Relaxed surfaces of Ba11Ga9C60 (Amm2)

Miller indices refer to the conventional cell with roughly a = 15.2 Å, b = 21.5 Å, c = 7.5 Å. A slab's termination, or an adsorbate's site, needn't be the most stable one. Unless it was free, the lattice is the bulk crystal's, which may come from another functional.

A (110) slab (22 Ba, 120 C and 18 Ga atoms, net moment 2.1 μB), relaxed in r2SCAN+rVV10 with the first 56 atoms held:
160
Lattice="7.455 0 0 0 26.3747 0 0 0 28.2063" pbc="T T F"
Ga 5.014 23.582 12.057
C 0.004 15.029 12.236
C 2.489 15.036 12.234
C 4.975 15.035 12.238
C 0.01 6.207 12.286
C 2.491 6.199 12.302
C 4.972 6.207 12.283
Ba 3.742 10.718 12.287
Ga 7.421 23.917 12.296
C 1.252 6.779 12.715
C 3.729 6.778 12.719
C 6.217 6.792 12.698
Ba 2.506 2.398 12.777
C 0.004 16.224 13.023
C 2.493 16.215 13.039
C 4.973 16.199 13.067
C 1.248 16.825 13.417
C 6.214 16.809 13.444
Ga 3.779 25.482 13.412
C 1.252 7.947 13.548
C 6.217 7.959 13.53
C 3.733 16.793 13.463
Ga 1.284 25.627 13.515
C 3.729 7.943 13.55
C 0.01 8.539 13.949
C 4.972 8.541 13.948
C 2.491 8.526 13.962
Ba 6.221 4.169 14.134
Ba 2.494 22.359 14.072
C 6.218 18.001 14.244
C 1.244 17.986 14.258
C 3.737 17.988 14.257
Ga 5.011 0.9 14.691
C 0.005 9.734 14.743
C 0.001 18.584 14.656
C 2.49 18.568 14.676
C 4.98 18.581 14.658
Ga 0.051 1.045 14.794
C 2.487 9.718 14.763
C 4.976 9.703 14.789
C 1.246 10.329 15.139
C 3.732 10.303 15.184
C 6.22 10.313 15.167
Ba 6.234 24.129 15.43
C 0.001 19.749 15.487
C 2.49 19.735 15.508
C 4.98 19.748 15.491
Ga 3.694 2.61 15.91
Ba 0.014 15.809 15.919
C 1.244 20.32 15.923
C 3.737 20.321 15.921
C 6.218 20.328 15.904
C 1.247 11.493 15.968
C 3.732 11.499 15.97
C 6.217 11.491 15.972
Ga 1.286 2.946 16.15
C 0.006 9.031 8.368
Ba 3.737 6.617 8.545
C 1.255 9.699 8.632
C 6.214 9.7 8.636
C 6.21 1.069 8.659
C 2.482 8.954 8.662
C 4.988 8.953 8.672
Ga 3.831 18.169 8.67
Ga 1.485 18.524 8.845
C 1.232 0.791 8.927
C 3.734 0.777 8.943
C 3.735 9.644 8.883
C 0.031 1.548 8.995
C 4.935 1.543 8.995
Ba 2.466 15.266 9.054
C 2.485 1.462 9.178
Ba 4.233 21.47 9.154
C 1.252 11.02 9.26
C 3.735 11.02 9.316
C 6.215 11.026 9.258
C 0.005 11.626 9.635
C 4.984 11.635 9.648
Ga 0.062 20.424 9.643
C 0.008 2.829 9.692
C 2.485 2.807 9.718
C 4.962 2.828 9.688
C 2.485 11.623 9.655
Ba 2.393 24.966 9.722
C 1.245 3.412 10.086
C 3.726 3.41 10.083
C 6.215 3.41 10.078
C 0.002 12.784 10.483
C 2.483 12.771 10.511
C 4.985 12.808 10.466
Ba 6.291 17.407 10.577
C 6.218 4.543 10.945
C 1.243 4.562 10.934
C 3.73 4.555 10.944
Ba 0.006 8.683 10.897
C 3.737 13.352 10.921
C 6.223 13.353 10.916
C 1.239 13.325 10.951
Ga 1.208 22.09 11.031
Ba 6.174 0.471 11.39
C 0.005 5.102 11.382
C 2.488 5.111 11.381
C 4.974 5.095 11.395
C 1.243 14.471 11.802
C 3.732 14.472 11.811
C 6.217 14.469 11.81
Ba 2.701 19.115 11.851
Ga 6.262 21.292 11.879
Ga 2.534 5.235 16.328
Ba 6.428 7.413 16.356
C 0.005 12.055 16.395
C 2.49 12.058 16.396
C 4.97 12.056 16.404
C 1.246 21.433 16.811
C 3.732 21.425 16.825
C 6.215 21.417 16.826
Ba 2.446 26.056 16.816
Ga 4.936 4.437 17.176
C 0.009 13.175 17.285
C 2.496 13.174 17.291
C 4.967 13.202 17.256
Ba 3.733 17.844 17.309
C 0.003 21.972 17.262
C 2.491 21.984 17.261
C 4.971 21.966 17.273
Ba 2.564 9.12 17.629
C 1.258 13.719 17.74
C 3.73 13.743 17.724
C 6.21 13.757 17.695
C 2.488 23.118 18.128
C 4.972 23.116 18.12
C 7.454 23.117 18.123
Ba 6.121 1.561 18.484
C 1.235 23.699 18.519
C 3.735 23.699 18.514
C 6.212 23.72 18.488
Ga 3.789 6.103 18.563
C 1.256 14.892 18.559
C 3.732 14.901 18.572
C 6.213 14.904 18.551
C 0.007 15.507 18.891
C 2.488 15.501 18.949
C 4.98 15.508 18.946
C 6.212 25.065 19.028
Ba 0.506 5.057 19.053
Ba 6.194 11.261 19.153
C 1.207 24.984 19.211
C 3.758 24.979 19.211
C 0.007 16.883 19.324
C 0.006 25.75 19.264
C 4.959 25.736 19.279
Ga 5.212 8.003 19.362
Ga 0.103 8.359 19.536
C 1.261 17.574 19.535
C 6.21 17.573 19.544
C 2.483 25.458 19.547
C 2.487 16.827 19.57
C 4.982 16.828 19.574
Ba 0.009 19.911 19.661
C 3.734 17.496 19.839

A (140) slab (33 Ba, 180 C and 27 Ga atoms, net moment 3.6 μB), relaxed in r2SCAN+rVV10 with the first 104 atoms held:
240
Lattice="7.455 0 0 3.7275 32.4576 0 0 0 31.0345" pbc="T T F"
Ba 6.234 11.664 12.228
C 3.737 20.001 12.289
C 6.218 20.02 12.286
C 8.699 19.999 12.288
Ba 7.469 17.263 12.392
C 3.733 14.631 12.652
C 6.214 14.607 12.662
C 8.703 14.578 12.67
Ga 1.284 9.337 12.929
C 2.49 20.234 12.966
C 4.98 20.254 12.958
C 7.456 20.259 12.958
C 8.703 30.928 13.015
C 3.733 30.98 12.996
C 6.214 30.955 13.003
Ga 3.779 9.396 13.097
Ba 9.949 28.117 13.101
C 1.247 4.06 13.326
C 3.732 4.06 13.332
C 6.217 4.065 13.326
Ga 5.014 25.841 13.714
C 4.973 31.237 13.662
C 7.459 31.191 13.684
C 9.948 31.209 13.676
Ba 6.234 7.081 13.834
C 2.489 4.301 14
C 4.975 4.298 14.003
C 7.459 4.294 13.998
C 6.218 15.044 14.03
C 3.737 15.06 14.021
C 8.699 15.062 14.019
Ga 7.421 25.977 14.103
C 2.49 20.708 14.318
C 4.98 20.729 14.312
C 7.456 20.732 14.309
Ba 2.494 12.329 14.357
Ba 3.718 18.004 14.507
C 2.49 15.301 14.695
C 4.98 15.28 14.702
C 7.456 15.277 14.705
Ba 9.949 23.68 14.656
Ga 7.421 10.032 14.911
C 3.737 20.949 14.993
C 8.699 20.947 14.994
C 6.218 20.965 14.983
C 4.975 31.711 15.011
C 7.459 31.715 15.015
C 9.944 31.708 15.013
Ba 6.234 28.928 15.179
C 2.493 4.8 15.338
C 7.459 4.818 15.33
Ga 5.014 10.168 15.3
C 4.973 4.772 15.351
C 3.732 31.949 15.681
C 6.217 31.944 15.688
C 8.702 31.949 15.688
Ba 2.494 7.892 15.913
Ga 3.779 26.613 15.917
C 3.733 5.029 16.018
C 1.248 5.081 15.998
C 6.214 5.054 16.011
C 2.49 15.775 16.048
C 4.98 15.755 16.055
C 7.456 15.75 16.055
Ga 8.739 26.672 16.085
C 8.703 21.431 16.344
C 3.733 21.378 16.361
C 6.214 21.402 16.351
Ba 7.469 18.746 16.622
C 3.737 16.007 16.725
C 6.218 15.989 16.727
C 8.699 16.01 16.725
Ba 6.234 24.345 16.786
Ga 8.18 10.778 17.04
C 2.493 21.624 17.035
C 4.973 21.593 17.043
C 7.459 21.643 17.03
C 3.732 32.37 17.049
C 6.22 32.389 17.044
C 8.701 32.42 17.037
Ba 9.961 29.669 17.294
C 1.244 5.546 17.354
C 3.737 5.548 17.355
C 6.218 5.566 17.352
Ba 7.469 2.81 17.458
C 1.248 0.125 17.736
C 3.733 0.177 17.718
C 6.214 0.154 17.728
C 2.49 5.781 18.032
C 4.98 5.801 18.024
C 7.456 5.806 18.024
Ga 5.011 27.341 17.995
C 3.733 16.527 18.062
C 6.214 16.502 18.069
C 8.703 16.475 18.081
Ba 2.493 13.664 18.167
Ga 7.506 27.4 18.163
C 4.975 22.065 18.392
C 7.459 22.065 18.398
C 9.944 22.069 18.392
C 7.459 16.738 18.75
C 2.493 16.755 18.742
C 4.973 16.784 18.728
Ga 5.014 11.388 18.78
Ba 5.032 22.201 6.836
Ba 1.227 0.347 7.597
Ba 6.232 9.894 7.595
Ba 8.513 32.315 7.838
C 6.346 2.044 8.037
Ba 10.654 28.166 7.953
C 3.744 20.305 8.096
C 6.214 20.278 8.088
C 8.707 20.377 8.126
C 7.521 12.245 8.323
C 4.91 12.252 8.324
Ga 1.211 7.526 8.709
C 2.504 20.03 8.741
C 7.456 20.036 8.738
C 6.218 12.69 8.832
C 3.806 12.816 8.833
C 8.631 12.803 8.836
C 4.978 20.006 8.767
C 8.727 29.955 8.832
C 6.24 30.412 8.751
C 3.702 30.555 8.771
Ga 3.691 7.633 8.913
Ga 3.826 24.913 8.982
Ba 6.241 5.147 9.156
C 6.234 2.262 9.387
C 3.72 2.007 9.511
C 7.453 30.179 9.501
C 9.938 30.333 9.52
C 4.986 30.478 9.466
C 1.249 2.056 9.566
Ba 8.891 22.574 9.76
Ba 2.505 10.619 9.936
C 3.728 13.585 10.004
C 6.216 13.552 9.993
C 8.707 13.569 10.006
Ga 5.736 23.763 10.041
C 4.927 2.467 10.093
C 7.503 2.488 10.142
C 2.492 2.389 10.167
C 2.501 19.722 10.164
C 4.975 19.739 10.183
C 7.458 19.739 10.163
C 4.976 13.898 10.637
C 7.458 13.883 10.638
C 2.491 13.881 10.656
Ga 7.508 8.407 10.835
Ga 5.044 8.463 10.88
C 3.738 19.74 10.883
C 8.705 19.746 10.878
C 6.217 19.76 10.882
C 7.453 30.417 10.931
C 4.98 30.503 10.917
C 9.943 30.489 10.947
Ga 4.258 25.527 11.338
C 2.495 3.123 11.407
C 4.967 3.167 11.365
C 7.463 3.178 11.386
C 3.738 30.635 11.618
C 6.216 30.584 11.62
C 8.695 30.57 11.634
Ba 2.519 6.269 11.677
C 1.252 3.468 12.028
C 3.735 3.463 12.027
C 6.21 3.515 12.007
C 2.494 14.387 11.977
C 4.974 14.424 11.97
C 7.457 14.373 11.983
Ga 6.762 24.559 12.214
C 3.701 0.615 19.06
C 6.23 0.601 19.064
C 1.239 0.663 19.115
C 3.725 22.28 19.065
C 6.217 22.259 19.072
C 8.708 22.286 19.069
Ba 9.976 25.246 19.107
Ga 7.494 11.718 19.222
C 7.458 6.181 19.401
C 2.483 6.256 19.391
C 4.975 6.301 19.368
C 4.966 0.742 19.708
C 7.444 0.928 19.77
C 2.487 0.957 19.782
Ba 3.945 3.638 19.85
C 2.492 17.396 20.016
C 4.972 17.387 20.022
C 7.458 17.382 20.031
Ba 6.271 30.507 20.014
C 1.242 6.35 20.101
C 6.213 6.422 20.054
C 3.732 6.505 20.054
Ga 3.898 28.129 20.052
Ga 8.705 28.207 20.168
Ba 6.242 14.608 20.446
C 3.728 22.788 20.406
C 6.218 22.767 20.388
C 8.705 22.792 20.407
C 3.733 17.727 20.643
C 8.706 17.716 20.647
C 6.21 17.695 20.656
Ba 1.983 9.367 20.81
C 4.962 1.157 20.997
C 7.433 1.711 21.028
Ga 3.91 12.21 21.009
C 4.985 23.103 21.019
C 7.449 23.106 21.016
C 2.489 1.61 21.143
C 9.942 23.144 21.066
Ga 10.132 30.023 21.14
Ga 8.923 12.91 21.242
Ga 6.14 10.927 21.282
C 6.209 6.814 21.445
C 1.246 6.755 21.51
C 3.726 6.81 21.481
C 6.041 1.902 21.571
C 1.23 2.149 21.63
C 3.87 1.745 21.72
C 3.737 18.443 21.909
C 8.725 18.438 21.92
C 6.185 18.362 21.954
C 7.544 23.923 22.147
C 2.491 7.041 22.174
C 4.979 6.95 22.153
C 7.449 7.028 22.159
C 4.914 23.928 22.157
C 9.948 24.05 22.225
C 4.932 2.699 22.314
C 7.457 18.604 22.479
Ba 6.187 26.387 22.481
C 2.494 18.8 22.561
C 4.967 18.764 22.573
Ba 2.495 15.957 22.681
C 3.815 24.478 22.688
C 8.624 24.468 22.676
Ba 7.13 4.239 22.791
Ba 3.777 21.059 23.196
Ba 6.018 8.657 23.74

A (320) slab (33 Ba, 180 C and 27 Ga atoms, net moment 0.8 μB), relaxed in r2SCAN+rVV10 with the first 89 atoms held:
240
Lattice="7.455 0 0 3.7275 35.6646 0 0 0 29.4544" pbc="T T F"
Ba 6.234 10.191 12.135
C 4.972 28.387 12.1
C 7.465 28.387 12.098
C 9.946 28.391 12.08
C 3.737 16.442 12.216
C 6.218 16.431 12.231
C 8.699 16.444 12.215
Ga 1.286 4.954 12.334
Ga 3.694 5.326 12.51
C 4.976 29.686 12.707
C 9.942 29.67 12.733
Ba 6.221 0.456 12.798
C 6.214 17.745 12.811
C 8.703 17.734 12.839
C 3.733 17.757 12.789
C 7.46 29.661 12.756
Ba 3.742 23.945 12.885
C 3.732 30.323 13.039
C 2.493 18.401 13.105
C 4.973 18.412 13.075
C 7.459 18.394 13.123
C 6.22 30.313 13.056
C 8.701 30.296 13.083
Ba 2.494 12.171 13.162
Ga 7.506 7.062 13.336
Ga 5.011 7.222 13.412
C 2.489 19.702 13.692
C 4.975 19.703 13.688
C 7.459 19.709 13.688
C 3.732 31.591 13.703
C 6.217 31.589 13.695
C 8.702 31.586 13.698
Ba 7.446 25.969 13.847
C 3.732 20.347 13.991
C 6.217 20.348 13.999
C 8.702 20.351 13.996
C 4.975 32.234 14.006
C 7.459 32.228 14.006
C 9.944 32.235 14.002
Ga 1.284 9.05 14.282
Ga 3.779 9.211 14.358
Ba 6.221 4.102 14.532
C 6.22 21.625 14.638
C 8.701 21.641 14.611
C 4.973 33.525 14.619
C 7.459 33.543 14.571
C 9.948 33.536 14.589
C 3.732 21.615 14.654
Ba 3.742 27.993 14.809
Ba 2.494 15.817 14.896
C 7.46 22.276 14.938
C 3.733 34.18 14.905
C 6.214 34.192 14.883
C 8.703 34.203 14.854
C 2.487 22.267 14.961
C 4.976 22.252 14.987
Ga 7.421 10.947 15.183
Ga 5.014 11.319 15.36
C 3.737 35.495 15.478
C 6.218 35.506 15.463
C 8.699 35.493 15.479
Ba 2.506 6.082 15.559
C 2.491 23.546 15.614
C 4.972 23.551 15.594
C 7.465 23.551 15.596
C 1.252 0.484 15.769
C 3.729 0.487 15.766
C 6.217 0.475 15.789
Ba 6.234 17.863 15.783
C 3.729 24.189 15.923
C 6.217 24.199 15.9
C 8.707 24.189 15.919
Ga 8.18 12.984 16.152
C 1.252 1.779 16.385
C 3.729 1.78 16.381
C 6.217 1.77 16.404
Ba 6.234 8.105 16.521
C 3.729 25.481 16.538
C 6.217 25.493 16.515
C 8.707 25.485 16.535
C 2.491 2.423 16.69
C 4.972 2.418 16.711
C 7.465 2.418 16.708
Ba 2.506 19.887 16.745
C 4.972 26.14 16.825
C 7.465 26.138 16.827
C 9.946 26.127 16.841
Ga 5.014 14.649 16.944
Ga 7.421 15.022 17.121
Ba 4.771 18.059 6.999
Ga 9.806 33.91 7.866
Ba 1.933 0.715 8.021
Ba 7.577 14.047 8.183
C 8.697 19.892 8.299
Ba 6.305 26.082 8.28
C 2.481 8.096 8.42
C 6.21 19.854 8.412
C 3.718 19.855 8.457
C 7.454 20.571 8.545
C 2.477 20.544 8.601
C 1.203 8.619 8.674
C 3.76 8.625 8.665
C 4.966 20.534 8.663
C 7.453 7.85 8.779
C 4.96 7.852 8.763
Ga 4.783 33.116 8.846
C 6.208 8.572 8.886
Ga 7.373 33.287 8.913
C 1.232 10.014 9.113
C 3.735 10.023 9.102
C 6.209 10.003 9.141
C 2.481 21.904 9.107
C 4.969 21.904 9.118
C 7.453 21.906 9.102
C 2.486 10.668 9.37
C 4.969 10.677 9.374
C 7.451 10.665 9.385
C 6.213 22.548 9.393
C 3.723 22.554 9.376
C 8.697 22.557 9.373
Ga 8.572 35.473 9.653
Ba 6.189 5.649 9.803
Ba 7.819 18.114 9.932
C 3.722 23.881 9.909
C 2.493 11.964 9.986
C 4.966 11.986 9.962
C 7.456 11.952 10.021
C 6.217 23.834 10.013
C 8.699 23.863 9.958
Ba 6.158 30.19 9.989
Ga 11.007 35.01 10.066
C 9.94 24.526 10.214
C 3.73 12.61 10.295
C 6.208 12.612 10.3
C 8.704 12.582 10.348
C 4.967 24.506 10.253
C 7.463 24.477 10.316
Ga 3.754 1.826 10.647
Ga 1.596 3.139 10.621
C 9.944 25.822 10.837
C 3.735 13.892 10.949
C 8.705 13.889 10.946
C 4.966 25.809 10.86
C 7.466 25.802 10.878
C 6.21 13.894 10.951
Ba 9.82 32.017 10.951
C 3.725 26.466 11.137
C 8.707 26.459 11.149
Ba 2.499 8.054 11.196
C 2.495 14.536 11.245
C 6.216 26.45 11.174
C 4.973 14.522 11.273
C 7.454 14.528 11.267
C 6.218 27.745 11.788
C 3.727 27.756 11.765
C 8.708 27.751 11.778
C 2.493 15.812 11.884
C 4.978 15.801 11.916
C 7.456 15.791 11.919
Ba 6.154 34.292 11.958
Ga 3.533 2.859 12.887
C 2.487 3.68 17.373
C 4.973 3.692 17.352
C 7.459 3.687 17.37
C 9.938 27.426 17.449
Ba 2.518 10.275 17.451
C 4.971 27.407 17.483
C 7.457 27.412 17.474
C 1.243 4.309 17.705
C 3.73 4.318 17.686
C 6.218 4.324 17.684
Ba 6.197 21.88 17.791
C 3.727 28.032 17.829
C 6.214 28.038 17.822
C 8.694 28.055 17.782
Ba 7.46 33.934 17.768
Ga 3.827 16.861 17.921
Ga 8.728 16.901 18.099
C 1.241 5.586 18.354
C 3.728 5.59 18.351
C 6.214 5.586 18.357
Ba 7.461 0.217 18.51
C 3.722 29.286 18.52
C 6.209 29.304 18.472
C 8.696 29.287 18.507
C 2.483 6.217 18.673
C 4.972 6.219 18.677
C 7.454 6.217 18.679
Ga 7.53 19.006 18.768
C 4.963 29.93 18.814
C 7.454 29.923 18.818
C 9.939 29.903 18.86
Ba 2.558 13.921 18.991
C 2.482 7.512 19.282
C 4.968 7.504 19.302
C 7.452 7.503 19.302
Ga 5.167 18.534 19.256
Ba 5.924 25.463 19.481
C 4.957 31.197 19.472
C 7.454 31.186 19.486
C 9.94 31.17 19.524
C 6.21 8.147 19.598
C 1.24 8.154 19.58
C 3.722 8.154 19.582
Ga 3.468 22.934 19.628
Ga 8.858 21.057 19.801
Ga 8.525 23.507 19.751
C 3.718 31.814 19.831
C 6.202 31.827 19.798
C 8.704 31.805 19.835
Ga 3.892 20.534 19.914
C 1.237 9.478 20.126
C 3.721 9.475 20.135
C 6.207 9.486 20.096
Ba 9.733 26.765 20.186
Ba 3.731 2.591 20.288
C 4.963 10.151 20.325
C 7.449 10.155 20.317
C 2.477 10.151 20.371
C 3.722 33.131 20.393
C 6.202 33.123 20.401
C 8.701 33.114 20.404
Ba 6.344 14.762 20.454
C 2.464 0.284 20.646
C 4.987 0.283 20.635
C 4.968 33.807 20.617
C 7.452 33.789 20.611
C 9.934 33.801 20.622
C 7.452 35.232 20.644
C 2.476 11.581 20.663
C 4.965 11.552 20.676
C 7.441 11.558 20.659
C 3.735 12.287 20.75
C 8.671 12.297 20.718
C 6.202 12.234 20.82
C 4.968 35.236 20.909
C 9.935 35.234 20.903
C 7.451 0.28 21.029
Ba 2.366 17.968 21.055
Ba 6.111 29.397 21.432
